Relaxed surfaces of CO2 (I-42d)

Miller indices refer to the conventional cell with roughly a = 3.9 Å, c = 6.0 Å. A slab's termination, or an adsorbate's site, needn't be the most stable one. Unless it was free, the lattice is the bulk crystal's, which may come from another functional.

A (101) slab (20 C and 40 O atoms), relaxed in r2SCAN:
60
Lattice="3.9097 0 0 0 7.1068 0 0 0 29.3444" pbc="T T F"
O 0.557 5.09 6.262
O 1.682 2.052 6.783
C 0.186 5.426 7.322
O 2.932 6.117 7.481
C 2.003 1.36 7.677
O 1.315 0.31 8.116
O 3.062 3.711 8.209
O 0.972 5.322 8.493
C 1.984 6.234 8.494
O 3.063 1.52 8.565
C 3.48 2.762 8.762
O 2.604 6.247 9.739
O 0.54 2.753 9.751
O 0.968 0.229 10.832
O 2.917 3.793 10.909
C 3.899 2.809 11.033
C 1.941 6.347 10.955
O 3.242 1.643 11.409
O 1.276 5.197 11.39
C 3.895 0.473 11.793
C 1.935 4.058 11.834
O 2.918 6.604 11.918
O 0.971 3.055 11.964
O 0.63 0.548 13.024
O 2.58 4.15 13.062
O 2.902 1.628 14.101
O 0.945 5.19 14.146
C 3.879 0.646 14.246
C 1.926 4.216 14.284
O 1.274 3.05 14.672
O 3.221 6.604 14.672
C 1.926 1.885 15.061
C 3.879 5.455 15.099
O 0.945 0.911 15.198
O 2.902 4.473 15.243
O 2.58 1.951 16.282
O 0.63 5.553 16.32
O 0.971 3.046 17.381
O 2.918 6.604 17.427
C 1.935 2.043 17.511
C 3.895 5.628 17.551
O 3.242 4.458 17.935
O 1.276 0.904 17.955
C 3.899 3.292 18.311
O 2.917 2.308 18.435
C 1.941 6.861 18.39
O 0.968 5.872 18.512
O 0.54 3.348 19.593
O 2.604 6.961 19.605
C 3.48 3.339 20.582
O 3.063 4.581 20.78
O 0.972 0.779 20.852
C 1.984 6.974 20.85
O 3.062 2.39 21.136
O 1.315 5.791 21.228
C 2.003 4.741 21.667
O 2.932 7.091 21.864
C 0.186 0.675 22.023
O 1.682 4.049 22.561
O 0.557 1.011 23.083

A (101) slab (10 C and 20 O atoms), relaxed in r2SCAN with the first 14 atoms held:
30
Lattice="3.9097 0 0 -1.9548 3.5534 0 0 0 28.2584" pbc="T T F"
O 0.977 0.231 10.861
C 0 2.805 10.999
O -0.654 1.648 11.407
C 0 0.491 11.815
O 0.977 3.065 11.954
O 0.654 0.572 13.04
O 2.932 1.634 14.126
C 0 0.654 14.264
O 1.301 3.05 14.672
C 1.955 1.893 15.08
O 0.977 0.914 15.219
O 2.609 1.975 16.305
O 0.977 3.036 17.391
C 1.955 2.057 17.529
O 2.522 1.299 6.548
O 0.943 2.377 7.594
C 1.959 1.392 7.689
O 1.269 0.225 8.165
C -0.039 2.635 8.54
O 2.916 1.661 8.73
O 0.652 2.724 9.798
O 1.299 0.9 17.955
C -0.005 3.295 18.304
O -0.977 2.323 18.49
O 0.62 3.385 19.631
C -0.199 3.458 20.665
O 1.106 1.06 20.796
O -0.465 2.483 21.496
C 0.111 1.275 21.691
O 3.533 0.492 22.453
